Relaxed point defects in Na8SrZnW2N8 (C2)

Each is one defect in a periodic cell, named by the atoms that it adds and removes. Nearby atoms may have rearranged, and its site needn't be the most stable one. Unless it was free, the lattice is the bulk crystal's, which may come from another functional.

Sr in place of one N atom (N31Na32Sr5W8Zn4, charge +1), loosely relaxed in r2SCAN:
80
Lattice="8.3118 0 7.6317 8.8757 0 -7.4881 0.282 9.2677 -7.5599" pbc="T T T"
N 9.687 8.055 -12.943
Na 7.313 8.818 -12.647
Na 9.082 6.14 -11.064
W 6.66 7.348 -9.624
N 5.252 8.693 -9.6
N 9.536 3.94 -9.491
Na 11.283 8.538 -9.455
N 8.421 7.907 -9.389
N 13.791 8.404 -9.353
Na 11.496 5.473 -9.248
N 6.287 6.077 -8.301
Na 8.722 2.681 -7.65
Sr 8.78 5.892 -7.585
Na 4.444 7.408 -7.648
Na 8.982 9.11 -7.496
Na 12.992 4.363 -7.369
Na 13.154 7.293 -7.287
N 7.07 1.283 -6.852
N 11.27 5.879 -6.731
Na 5.959 5.428 -5.956
N 7.937 4.076 -5.845
N 4.977 3.07 -5.653
Na 10.715 0.976 -5.614
W 6.8 2.596 -5.528
Na 10.2 3.961 -5.52
Na 14.54 5.243 -5.473
W 2.492 7.259 -5.491
N 9.252 7.721 -5.537
N 3.971 8.52 -5.539
N 12.32 8.525 -5.482
Na 6.771 8.605 -5.465
W 11.003 7.109 -5.344
Na 8.151 5.914 -4.291
Na 12.328 3.952 -4.193
N 2.708 6.283 -3.902
N 7.111 1.806 -3.84
N 10.436 2.381 -3.767
Na 4.43 4.506 -3.804
Zn 4.461 7.497 -3.759
Zn 13.129 7.72 -3.839
Na 13.285 1.167 -3.739
Na 4.486 1.512 -3.738
N 14.815 6.533 -3.693
N 6.025 6.234 -3.6
N 11.358 6.33 -3.648
Na 8.734 9.071 -3.558
Na 8.992 0.307 -3.498
Zn 8.494 3.16 -3.175
Na 12.923 5.334 -2.196
Na 11.116 8.895 -2.223
Na 15.157 3.904 -2.088
W 11.112 2.428 -2.017
W 2.072 2.578 -1.978
N 12.877 2.931 -1.877
N 3.822 3.206 -1.864
Na 6.166 3.977 -1.915
W 6.28 7.039 -1.9
Sr 9.874 5.772 -1.807
Na 15.25 0.793 -1.656
Na 6.877 0.96 -1.749
N 8.054 7.634 -1.665
N 10.5 1.364 -0.599
N 1.863 1.402 -0.539
N 5.947 5.886 -0.464
Na 8.698 2.835 -0.106
Sr 4.369 1.246 0.028
Na 8.699 9.137 0.057
Na 12.314 4.178 0.203
Sr 12.94 1.056 0.265
N 6.919 1.288 0.607
N 10.785 6.093 0.637
Sr 8.098 6.133 0.796
N 4.903 3.002 1.841
Na 10.293 0.897 1.905
W 6.666 2.444 2.037
N 7.991 3.87 2.087
Na 10.438 4.137 2.431
N 6.847 1.526 3.682
Zn 8.45 2.837 3.908
N 10.179 1.636 4.044

Sr in place of one N atom (N31Na32Sr5W8Zn4, charge +2, atomic moments summing to 0.5 μB), loosely relaxed in r2SCAN:
80
Lattice="8.3118 0 7.6317 8.8757 0 -7.4881 0.282 9.2677 -7.5599" pbc="T T T"
N 9.712 8.056 -12.904
Na 7.289 8.777 -12.636
Na 9.111 6.117 -11.006
W 6.692 7.356 -9.613
N 9.607 4.011 -9.451
Na 11.231 8.515 -9.487
N 5.284 8.707 -9.53
N 13.765 8.337 -9.352
N 8.449 7.897 -9.34
Na 11.615 5.511 -9.207
N 6.324 6.014 -8.349
Na 8.522 2.661 -7.831
Sr 8.834 5.876 -7.571
Na 4.483 7.36 -7.635
Na 0.404 9.147 -7.529
Na 8.952 9.111 -7.452
Na 13.236 7.264 -7.242
N 7.003 1.235 -6.851
N 11.367 5.801 -6.596
Na 10.423 3.519 -6.167
Na 6.038 5.392 -5.968
N 8.059 3.955 -5.754
N 4.982 3.096 -5.669
Na 10.746 0.849 -5.616
N 9.293 7.724 -5.555
W 6.771 2.545 -5.531
N 13.739 3.032 -5.546
W 2.506 7.24 -5.474
N 4 8.486 -5.549
N 12.34 8.555 -5.492
Na 14.46 5.256 -5.388
Na 6.723 8.61 -5.423
W 11.04 7.129 -5.31
Na 8.245 5.927 -4.357
Na 12.026 4.131 -4.34
N 10.481 2.271 -3.87
N 2.732 6.267 -3.89
N 7.081 1.819 -3.812
Na 4.412 4.525 -3.834
Zn 4.481 7.498 -3.762
Zn 13.128 7.806 -3.79
Na 13.199 1.309 -3.71
Na 4.478 1.523 -3.702
Zn 8.653 3.161 -3.679
N 14.857 6.66 -3.731
N 6.093 6.212 -3.629
Na 8.723 9.099 -3.566
Na 8.952 0.264 -3.48
N 11.347 6.49 -3.542
Na 14.991 3.837 -2.192
Na 12.924 5.381 -2.235
Na 11.109 8.911 -2.178
W 10.935 2.511 -2.056
Na 6.246 3.919 -2.124
W 2.099 2.618 -1.927
N 12.672 3.051 -1.858
N 3.866 3.205 -1.874
W 6.296 7.005 -1.919
Sr 9.818 5.84 -1.762
Na 6.929 0.968 -1.701
N 8.035 7.686 -1.657
Na 15.277 0.638 -1.626
N 10.406 1.346 -0.708
N 6.02 5.805 -0.516
N 1.851 1.532 -0.418
Na 8.67 2.863 -0.006
Sr 4.399 1.229 0.063
Na 4.286 4.338 0.083
Sr 12.864 1.09 0.215
Na 12.287 4.234 0.217
N 10.75 6.083 0.647
N 6.918 1.325 0.701
Sr 8.067 6.137 0.896
Na 10.273 0.885 1.976
W 6.63 2.48 2.132
N 7.957 3.902 2.171
Na 10.413 4.149 2.485
N 6.802 1.603 3.805
Zn 8.445 2.87 3.988
N 10.148 1.634 4.122

Sr in place of one Na atom (N32Na31Sr5W8Zn4, charge +1), loosely relaxed in r2SCAN:
80
Lattice="8.3118 0 7.6317 8.8757 0 -7.4881 0.282 9.2677 -7.5599" pbc="T T T"
N 9.653 7.822 -13.163
Na 9.012 6.07 -11.298
Na 9.01 9.224 -11.247
W 6.626 7.224 -9.553
Na 11.126 8.665 -9.623
N 9.52 3.942 -9.473
N 5.186 8.553 -9.495
N 13.815 8.555 -9.462
Na 11.428 5.475 -9.273
N 8.364 7.866 -9.349
N 6.393 5.952 -8.192
Na 8.822 2.737 -7.531
Sr 8.872 5.962 -7.537
Na 4.575 7.339 -7.532
Na 13.196 7.391 -7.466
Na 8.859 9.143 -7.461
N 7.049 1.328 -6.889
N 2.749 5.962 -6.933
N 11.363 5.972 -6.881
Na 6.372 5.462 -5.75
Na 10.585 0.748 -5.692
Na 14.933 5.521 -5.672
N 5.09 3.197 -5.648
N 9.385 7.817 -5.594
N 3.933 8.535 -5.562
W 6.827 2.542 -5.484
N 13.607 3.237 -5.529
N 8.271 3.878 -5.509
W 2.525 7.176 -5.523
W 11.134 7.179 -5.463
N 12.528 8.54 -5.465
Sr 11.063 3.929 -5.265
Na 6.579 8.689 -5.339
Na 15.236 8.665 -5.262
N 11.361 6.185 -3.882
N 2.725 6.315 -3.867
N 7.005 1.681 -3.819
Na 4.44 4.6 -3.783
Zn 4.427 7.576 -3.76
Na 4.438 1.444 -3.726
Zn 8.656 2.932 -3.652
Na 8.705 6.093 -3.738
N 6.153 6.334 -3.661
Zn 13.036 7.616 -3.69
Na 8.703 9.246 -3.739
Na 13.045 1.362 -3.622
N 10.447 1.754 -3.644
N 14.788 6.446 -3.621
Na 13.258 4.651 -3.475
Na 6.532 4.08 -2.144
Na 10.804 8.74 -2.056
W 2.046 2.581 -2.002
W 6.357 7.203 -2.007
W 10.625 2.555 -1.94
N 3.802 3.199 -1.88
N 9.217 3.909 -1.903
Na 15.28 4.025 -1.95
N 8.111 7.838 -1.853
N 12.363 3.205 -1.791
Na 15.416 0.826 -1.66
Na 6.811 0.864 -1.714
Na 11.085 5.488 -1.718
N 1.812 1.405 -0.553
N 6.127 5.993 -0.598
N 10.4 1.331 -0.544
Na 4.411 4.473 -0.051
Sr 4.287 1.222 0.024
Sr 12.886 1.289 0.11
Na 8.581 2.75 0.097
Na 12.873 4.478 0.098
Sr 8.586 5.917 0.059
Na 8.575 9.106 0.062
N 6.742 1.372 0.71
Na 10.379 0.835 1.895
W 6.503 2.586 2.11
N 7.911 3.929 2.063
Na 10.63 4.06 2.256
N 6.711 1.735 3.765
Zn 8.453 2.96 3.843
N 10.136 1.685 3.989

Zn in place of one N atom (N31Na32Sr4W8Zn5, charge +1), loosely relaxed in r2SCAN:
80
Lattice="8.3118 0 7.6317 8.8757 0 -7.4881 0.282 9.2677 -7.5599" pbc="T T T"
N 9.626 7.833 -13.187
Na 9.011 6.086 -11.333
Na 8.975 9.162 -11.265
Na 11.099 8.696 -9.703
N 9.598 3.938 -9.488
W 6.696 7.154 -9.498
N 13.807 8.53 -9.538
N 8.47 7.74 -9.365
N 5.292 8.539 -9.386
Na 11.526 5.483 -9.335
N 6.461 5.872 -8.173
Sr 8.939 5.674 -7.71
Na 8.86 2.648 -7.603
Na 13.144 7.475 -7.578
Na 8.801 9.192 -7.62
Na 4.746 7.35 -7.391
N 7.053 1.325 -6.956
N 2.768 6.028 -6.988
N 11.328 6.008 -6.879
Na 10.55 0.838 -5.708
N 5.091 3.147 -5.688
Na 6.561 5.561 -5.675
N 8.295 3.835 -5.551
Na 14.86 5.566 -5.641
W 2.511 7.21 -5.559
W 6.844 2.523 -5.531
N 13.624 3.248 -5.538
N 3.896 8.579 -5.536
W 11.484 7.119 -5.402
Zn 8.865 7.665 -5.365
N 12.719 8.536 -5.438
Na 15.303 8.651 -5.387
Na 10.829 3.986 -5.33
Na 6.362 8.949 -5.133
N 7.016 1.623 -3.886
Na 4.424 4.513 -3.857
N 2.71 6.279 -3.938
Na 4.48 1.471 -3.779
Na 12.931 1.47 -3.702
Zn 8.688 2.855 -3.699
Na 12.98 4.663 -3.689
N 11.246 6.437 -3.708
Zn 4.392 7.49 -3.747
N 10.414 1.65 -3.578
N 6.072 6.134 -3.526
N 14.741 6.372 -3.544
Zn 13.15 7.739 -3.543
Na 8.704 5.753 -3.39
W 2.108 2.564 -2.08
Na 14.999 3.96 -2.132
Na 6.372 4.038 -2.038
W 6.332 7.152 -1.989
W 10.613 2.544 -1.937
N 3.859 3.178 -1.855
N 9.201 3.886 -1.91
N 8.108 7.765 -1.889
Na 10.873 8.477 -1.933
Na 6.743 0.909 -1.753
N 12.36 3.203 -1.797
Na 15.252 0.839 -1.678
Na 11.155 5.43 -1.636
N 1.808 1.287 -0.737
N 10.401 1.342 -0.513
N 6.081 6.045 -0.504
Na 8.574 9.066 0.003
Sr 4.27 1.262 0.062
Sr 12.887 1.353 0.083
Na 8.604 2.769 0.128
Na 4.274 4.502 0.061
Na 12.944 4.512 0.122
Sr 8.553 5.897 0.109
N 6.758 1.425 0.724
Na 10.458 0.844 1.854
W 6.51 2.659 2.115
N 7.914 4.025 2.053
Na 10.65 4.08 2.202
N 10.22 1.834 3.838
N 6.721 1.858 3.808
Zn 8.474 3.113 3.826
Na 8.457 0.285 4.232

Zn in place of one N atom (N31Na32Sr4W8Zn5, charge -1), loosely relaxed in r2SCAN:
80
Lattice="8.3118 0 7.6317 8.8757 0 -7.4881 0.282 9.2677 -7.5599" pbc="T T T"
N 9.706 8.002 -13.151
Na 7.234 8.603 -12.845
Na 9.094 6.053 -11.145
Na 9.241 9.26 -11.135
W 6.537 7.092 -9.576
N 9.551 3.945 -9.527
N 5.111 8.422 -9.498
Na 11.264 8.466 -9.46
N 8.277 7.735 -9.386
N 13.745 8.511 -9.289
Na 11.417 5.499 -9.196
N 6.287 5.855 -8.195
Na 8.88 2.781 -7.551
Na 8.874 9.049 -7.572
Sr 8.752 5.85 -7.481
Na 13.019 4.484 -7.316
Na 13.197 7.298 -7.267
Na 4.761 7.416 -7.293
N 11.229 6.015 -6.882
N 2.907 6.047 -6.688
Na 10.602 0.928 -5.777
W 6.796 2.482 -5.571
N 5.012 3.085 -5.632
N 8.099 3.885 -5.559
Na 15.044 5.34 -5.647
Na 6.226 5.377 -5.641
N 9.239 7.821 -5.549
N 3.979 8.687 -5.476
W 10.999 7.17 -5.429
W 2.565 7.339 -5.39
N 12.383 8.545 -5.441
Na 6.848 8.662 -5.269
Na 10.461 4.082 -4.984
N 7.042 1.428 -4.017
Na 4.407 1.415 -3.888
Na 13.129 1.371 -3.888
Na 4.206 4.684 -3.877
N 10.542 1.931 -3.791
Na 12.964 4.458 -3.803
N 11.255 6.237 -3.827
Zn 13.018 7.549 -3.776
Na 8.53 6.306 -3.711
N 2.667 6.62 -3.658
Zn 4.484 7.7 -3.68
N 14.673 6.269 -3.63
N 6.06 6.374 -3.581
Zn 8.415 2.795 -3.408
Na 15.06 3.881 -2.081
W 11.031 2.336 -2.05
W 2.104 2.607 -2.043
Na 6.196 4.172 -2.038
Zn 9.427 4.42 -1.96
Na 10.965 8.759 -2.032
Na 6.718 0.762 -1.855
N 12.802 2.851 -1.865
N 3.833 3.291 -1.855
W 6.297 7.208 -1.885
Na 15.204 0.902 -1.752
N 7.985 7.963 -1.777
Na 11.618 5.885 -1.55
N 10.445 1.29 -0.604
N 1.865 1.396 -0.639
N 6.106 6.031 -0.437
Na 8.543 2.682 -0.224
Na 12.903 4.267 0.046
Na 8.581 9.254 -0.002
Sr 4.327 1.307 0.076
Sr 12.902 1.052 0.188
Sr 8.581 6.172 0.25
N 6.831 1.245 0.6
N 15.368 1.386 0.578
Na 10.222 0.85 1.843
Na 10.619 3.908 1.829
N 4.956 3.152 1.854
N 8.099 3.83 1.936
W 6.684 2.484 1.996
N 6.872 1.645 3.66
Zn 8.538 2.984 3.792
N 10.249 1.72 3.946
Na 8.533 0.028 4.01

Zn in place of one N atom (N31Na32Sr4W8Zn5, charge +2, atomic moments summing to 0.6 μB), loosely relaxed in r2SCAN:
80
Lattice="8.3118 0 7.6317 8.8757 0 -7.4881 0.282 9.2677 -7.5599" pbc="T T T"
N 9.609 7.824 -13.198
Na 9.044 6.118 -11.326
Na 9.015 9.156 -11.251
Na 11.178 8.733 -9.698
W 6.64 7.128 -9.553
N 9.641 3.986 -9.467
N 13.799 8.494 -9.548
N 8.4 7.739 -9.39
N 5.232 8.494 -9.395
Na 11.556 5.547 -9.34
N 6.443 5.835 -8.225
Sr 8.904 5.668 -7.756
Na 8.846 2.628 -7.632
Na 8.847 9.134 -7.625
Na 13.226 7.481 -7.499
Na 4.859 7.372 -7.298
N 2.787 6.105 -7.063
N 7.046 1.283 -6.943
N 11.311 6.104 -6.883
Na 6.486 5.422 -5.752
Na 10.527 0.873 -5.73
N 5.117 3.163 -5.703
Na 14.986 5.521 -5.678
W 2.504 7.234 -5.596
W 6.85 2.494 -5.531
N 13.7 3.239 -5.546
N 8.305 3.803 -5.549
N 3.866 8.622 -5.531
W 11.268 7.208 -5.42
N 12.583 8.546 -5.417
Na 10.766 4.065 -5.3
Na 15.333 8.637 -5.3
Zn 8.638 7.669 -5.189
Na 6.256 9.033 -4.951
N 2.72 6.266 -3.99
N 7.006 1.601 -3.875
Na 4.437 4.514 -3.854
Na 4.471 1.476 -3.776
N 11.238 6.331 -3.82
Zn 4.362 7.48 -3.769
Na 12.884 1.54 -3.728
Zn 8.686 2.809 -3.694
Na 13.017 4.646 -3.73
N 6.125 6.203 -3.655
N 10.414 1.644 -3.578
N 14.687 6.403 -3.631
Zn 13.083 7.729 -3.589
Na 8.665 5.63 -3.407
W 2.155 2.615 -2.068
Na 14.97 3.886 -2.119
Na 6.353 3.971 -2.021
W 6.341 7.145 -2.047
W 10.612 2.54 -1.94
N 9.204 3.882 -1.909
N 8.104 7.783 -1.929
Na 6.745 0.819 -1.753
N 3.905 3.208 -1.81
N 12.363 3.19 -1.812
Na 15.235 0.806 -1.669
Na 11.21 5.434 -1.694
Na 10.984 8.404 -1.635
N 1.815 1.294 -0.775
N 6.096 6.006 -0.587
N 10.404 1.332 -0.52
Na 8.543 9.051 0.008
Sr 4.294 1.287 0.095
Sr 12.882 1.361 0.099
Na 8.56 2.732 0.072
Na 4.274 4.519 0.086
Na 12.903 4.51 0.089
Sr 8.589 5.872 0.058
N 6.802 1.318 0.806
Na 10.362 0.982 1.84
N 7.97 3.983 2.026
W 6.572 2.621 2.147
Na 10.654 4.11 2.187
N 10.289 1.963 3.82
Zn 8.521 3.17 3.842
N 6.777 1.885 3.868
Na 8.625 0.38 4.403

Zn in place of one N atom (N31Na32Sr4W8Zn5, charge -2, atomic moments summing to 0.5 μB), loosely relaxed in r2SCAN:
80
Lattice="8.3118 0 7.6317 8.8757 0 -7.4881 0.282 9.2677 -7.5599" pbc="T T T"
N 9.664 7.989 -13.247
Na 9.107 5.961 -11.157
Na 9.1 9 -11.187
N 9.643 4.009 -9.56
Na 11.218 8.633 -9.621
W 6.587 7.103 -9.54
N 5.179 8.448 -9.472
N 8.324 7.748 -9.327
N 13.688 8.533 -9.341
Na 11.524 5.57 -9.207
N 6.347 5.876 -8.158
Na 8.804 2.775 -7.724
Sr 8.834 5.849 -7.495
Na 8.919 9.124 -7.525
Na 13.048 4.441 -7.32
Na 13.134 7.34 -7.338
Na 4.753 7.372 -7.307
N 11.285 5.995 -6.789
N 2.891 6.024 -6.701
N 8.146 3.858 -5.78
Na 10.488 1.02 -5.645
W 6.877 2.466 -5.61
N 5.097 3.083 -5.633
Na 6.33 5.346 -5.622
Na 14.981 5.36 -5.645
N 13.777 3.143 -5.55
N 9.297 7.866 -5.521
N 12.469 8.586 -5.456
N 3.939 8.698 -5.537
W 11.064 7.227 -5.394
W 2.521 7.351 -5.447
Na 15.521 8.637 -5.425
Na 6.842 8.61 -5.262
Na 10.307 4.23 -4.874
N 7.119 1.368 -4.072
Na 4.019 4.674 -4.094
Na 4.462 1.472 -3.884
Na 13.03 1.36 -3.779
Na 12.879 4.525 -3.782
Zn 13.103 7.592 -3.76
N 11.317 6.397 -3.75
N 2.61 6.681 -3.695
Zn 4.442 7.706 -3.742
N 14.717 6.252 -3.586
N 6.035 6.413 -3.634
Na 8.59 6.432 -3.631
N 10.507 1.395 -3.418
Zn 8.503 2.53 -3.267
Na 15.022 3.898 -2.227
Na 6.182 4.22 -2.224
Na 11.062 8.797 -2.109
W 2.158 2.64 -2.025
Zn 9.26 4.355 -2.004
W 10.93 2.393 -1.897
N 12.726 2.921 -1.858
N 3.893 3.31 -1.9
W 6.24 7.229 -1.921
Na 6.698 0.79 -1.845
N 7.919 7.995 -1.787
Na 15.143 0.89 -1.716
Na 11.464 5.784 -1.529
N 1.892 1.464 -0.593
N 6.032 6.06 -0.469
N 10.471 1.555 -0.269
Na 8.368 2.695 -0.177
Na 13.039 4.284 0.044
Sr 12.895 1.097 0.215
Sr 4.316 1.266 0.161
Sr 8.504 6.148 0.197
N 15.379 1.335 0.554
N 6.796 1.21 0.743
Na 10.504 3.766 1.305
Na 10.245 0.851 1.935
N 8.036 3.851 1.985
W 6.639 2.491 2.1
N 6.865 1.731 3.79
Zn 8.615 3.023 3.779
Na 8.503 0.082 4.042
N 10.272 1.69 4.003
Na 8.384 0 7.501

Zn in place of one Na atom (N32Na31Sr4W8Zn5, charge +1), loosely relaxed in r2SCAN:
80
Lattice="8.3118 0 7.6317 8.8757 0 -7.4881 0.282 9.2677 -7.5599" pbc="T T T"
N 9.624 7.805 -13.144
Na 8.918 6.084 -11.281
Na 9.103 9.149 -11.21
W 6.605 7.241 -9.52
N 5.199 8.621 -9.51
Na 11.181 8.702 -9.55
N 8.359 7.855 -9.364
N 13.829 8.521 -9.445
N 9.304 3.854 -9.276
Na 11.381 5.483 -9.238
N 6.361 6.038 -8.105
Zn 8.877 2.681 -7.495
Sr 8.88 5.948 -7.489
Na 4.517 7.384 -7.549
Na 8.874 9.167 -7.492
Na 13.243 7.385 -7.426
N 7.196 1.447 -7.101
N 2.728 5.963 -6.908
N 11.397 6.039 -6.88
N 8.449 3.849 -5.708
Na 6.372 5.482 -5.748
Na 10.632 0.824 -5.609
W 6.965 2.565 -5.588
N 5.235 3.21 -5.644
N 13.623 3.212 -5.59
Na 14.925 5.484 -5.635
N 9.388 7.858 -5.618
Na 11.053 4.041 -5.509
W 2.503 7.171 -5.497
W 11.142 7.241 -5.467
N 3.917 8.519 -5.539
N 12.548 8.623 -5.474
Na 6.573 8.703 -5.432
Na 15.309 8.656 -5.191
N 7.184 1.639 -3.974
N 2.705 6.283 -3.852
Na 4.436 1.401 -3.752
Zn 8.877 2.854 -3.757
Na 4.439 4.574 -3.75
N 11.333 6.388 -3.8
Na 8.647 9.152 -3.768
Na 13.027 1.4 -3.678
Na 13.035 4.622 -3.673
Na 8.831 6.084 -3.706
Zn 4.437 7.566 -3.749
Zn 13.033 7.634 -3.678
N 6.171 6.284 -3.646
N 14.732 6.39 -3.556
N 10.511 1.593 -3.499
Na 6.747 4.136 -2.213
Na 10.76 8.654 -2.162
N 9.26 3.9 -1.972
W 6.367 7.174 -2.001
W 1.91 2.568 -1.91
W 10.693 2.563 -1.9
N 3.642 3.207 -1.851
Na 6.845 0.893 -1.803
N 12.442 3.209 -1.761
Na 15.011 4.035 -1.837
N 8.124 7.803 -1.841
Na 15.426 0.823 -1.743
Na 11.141 5.482 -1.719
N 6.151 5.964 -0.59
N 1.683 1.444 -0.402
N 10.453 1.409 -0.448
Sr 4.262 1.27 0.026
Na 4.367 4.492 -0.038
Sr 12.927 1.271 0.118
Na 8.594 2.787 0.067
Sr 8.597 5.926 0.068
Na 8.594 9.069 0.067
Na 12.821 4.493 0.174
N 6.736 1.411 0.585
Na 10.338 0.895 1.937
W 6.495 2.563 2.038
N 7.928 3.901 2.105
Na 10.438 4.137 2.351
N 6.674 1.595 3.638
Zn 8.307 2.854 3.893
N 10.004 1.646 4.105

Zn in place of one W atom (N32Na32Sr4W7Zn5, charge -4), loosely relaxed in r2SCAN:
80
Lattice="8.3118 0 7.6317 8.8757 0 -7.4881 0.282 9.2677 -7.5599" pbc="T T T"
N 9.803 7.853 -13.141
Na 9.041 6.26 -11.321
Na 10.603 8.928 -9.982
W 6.653 7.277 -9.562
N 5.271 8.655 -9.598
N 8.412 7.876 -9.475
N 13.902 8.717 -9.478
N 9.427 3.774 -9.438
Na 11.201 5.419 -9.217
N 6.367 6.196 -8.076
Na 12.574 7.716 -7.762
Na 4.436 7.42 -7.7
Na 9.042 9.026 -7.47
Na 8.843 2.665 -7.377
Na 13.134 4.664 -7.364
Sr 8.746 5.884 -7.368
N 2.843 5.905 -6.869
N 11.221 5.87 -6.78
N 7.145 1.245 -6.475
Na 14.91 8.243 -5.898
Na 10.892 0.798 -5.677
N 7.964 4.128 -5.747
N 4.971 3.222 -5.596
Na 15.017 5.365 -5.571
Na 6.099 5.642 -5.597
W 2.63 7.137 -5.475
N 9.314 7.732 -5.489
N 4.091 8.443 -5.547
Na 6.667 8.698 -5.456
N 12.479 8.366 -5.416
W 6.768 2.721 -5.334
W 11.06 7.054 -5.337
Na 10.446 3.943 -5.089
Na 8.424 0.385 -4.365
N 10.36 1.876 -3.786
Na 12.973 4.408 -3.77
N 2.736 6.349 -3.764
Na 4.522 1.361 -3.691
Na 13.212 1.45 -3.725
Na 4.345 4.548 -3.663
N 11.295 6.215 -3.669
Zn 13.031 7.498 -3.665
Na 8.743 9.188 -3.711
Zn 4.447 7.611 -3.625
N 6.955 2.201 -3.548
Na 8.572 5.997 -3.517
N 14.749 6.284 -3.526
N 6.037 6.248 -3.35
Zn 8.916 2.949 -3.022
Na 6.48 4.088 -2.092
Na 15.109 4.155 -2.081
Na 10.712 8.55 -2.082
Zn 11.243 2.167 -2.001
W 2.023 2.492 -1.971
Na 7.107 0.852 -1.766
Na 15.309 1.116 -1.783
N 13.039 3.034 -1.819
N 3.714 3.259 -1.759
W 6.327 7.321 -1.812
N 8.086 7.959 -1.794
N 8.77 4.345 -1.74
Na 11.025 4.943 -1.736
N 1.872 1.258 -0.575
N 10.628 1.053 -0.434
N 6.004 6.423 -0.189
Sr 4.437 1.371 -0.091
Na 8.955 2.655 -0.146
Sr 13.006 1.387 0.049
Na 13.084 4.479 0.014
Sr 8.599 5.861 0.085
Na 8.586 9.117 0.13
N 6.919 1.28 0.526
N 5.016 3.176 1.758
Na 10.52 0.751 1.893
W 6.744 2.497 1.924
Na 10.823 3.84 1.97
N 8.142 3.861 1.985
N 6.889 1.578 3.542
Zn 8.53 2.94 3.797
N 10.224 1.62 4.005

Zn in place of one W atom (N32Na32Sr4W7Zn5, charge -3, atomic moments summing to 0.7 μB), loosely relaxed in r2SCAN:
80
Lattice="8.3118 0 7.6317 8.8757 0 -7.4881 0.282 9.2677 -7.5599" pbc="T T T"
N 9.812 7.887 -13.102
Na 9.037 6.218 -11.319
Na 10.629 8.772 -9.993
W 6.632 7.254 -9.596
N 5.258 8.64 -9.613
N 8.39 7.864 -9.487
N 13.915 8.728 -9.457
N 9.452 3.784 -9.426
Na 11.233 5.406 -9.221
N 6.346 6.133 -8.136
Na 12.631 7.649 -7.766
Na 4.46 7.424 -7.683
Na 9.006 9.016 -7.483
Na 0.345 9.116 -7.484
Na 8.884 2.672 -7.376
Na 13.129 4.643 -7.36
Sr 8.745 5.883 -7.412
N 2.839 5.924 -6.848
N 11.219 5.89 -6.813
N 7.145 1.255 -6.545
Na 14.944 8.218 -5.907
N 7.968 4.118 -5.769
Na 10.941 0.838 -5.654
N 4.981 3.213 -5.611
Na 15.034 5.353 -5.606
Na 6.118 5.639 -5.627
W 2.637 7.158 -5.458
N 9.303 7.753 -5.505
N 12.472 8.4 -5.457
N 4.1 8.46 -5.53
W 6.78 2.711 -5.373
W 11.05 7.08 -5.377
Na 6.676 8.693 -5.398
Na 10.442 4.023 -5.109
Na 8.415 0.34 -4.327
N 10.406 1.971 -3.786
Na 12.958 4.438 -3.829
Na 4.507 1.367 -3.715
Na 4.383 4.567 -3.667
N 11.294 6.228 -3.719
N 2.748 6.368 -3.748
Zn 13.025 7.516 -3.706
Na 8.745 9.191 -3.694
Na 13.241 1.427 -3.644
N 7.005 2.169 -3.585
N 14.737 6.29 -3.576
Zn 4.47 7.622 -3.627
Na 8.589 6.025 -3.525
N 6.069 6.282 -3.385
Zn 8.862 2.972 -3.064
Na 6.468 4.1 -2.068
Na 15.053 4.121 -2.105
Na 10.778 8.592 -2.096
Zn 11.1 2.111 -1.952
W 2.049 2.5 -1.962
Na 7.046 0.845 -1.761
N 12.849 3.071 -1.835
N 3.75 3.253 -1.774
N 8.774 4.341 -1.753
Na 11.021 4.94 -1.797
W 6.341 7.323 -1.822
N 8.096 7.965 -1.769
Na 15.44 1.027 -1.683
N 1.9 1.279 -0.554
N 10.594 1.032 -0.434
N 6.014 6.379 -0.229
Sr 4.45 1.37 -0.064
Na 8.91 2.675 -0.12
Na 12.99 4.488 0.03
Sr 12.972 1.336 0.095
Sr 8.621 5.877 0.073
N 6.93 1.274 0.571
N 5.017 3.174 1.776
Na 10.444 0.761 1.903
W 6.74 2.493 1.967
N 8.143 3.85 2.008
Na 10.777 3.902 2.074
N 6.871 1.61 3.616
Zn 8.523 2.939 3.838
N 10.231 1.617 4.022
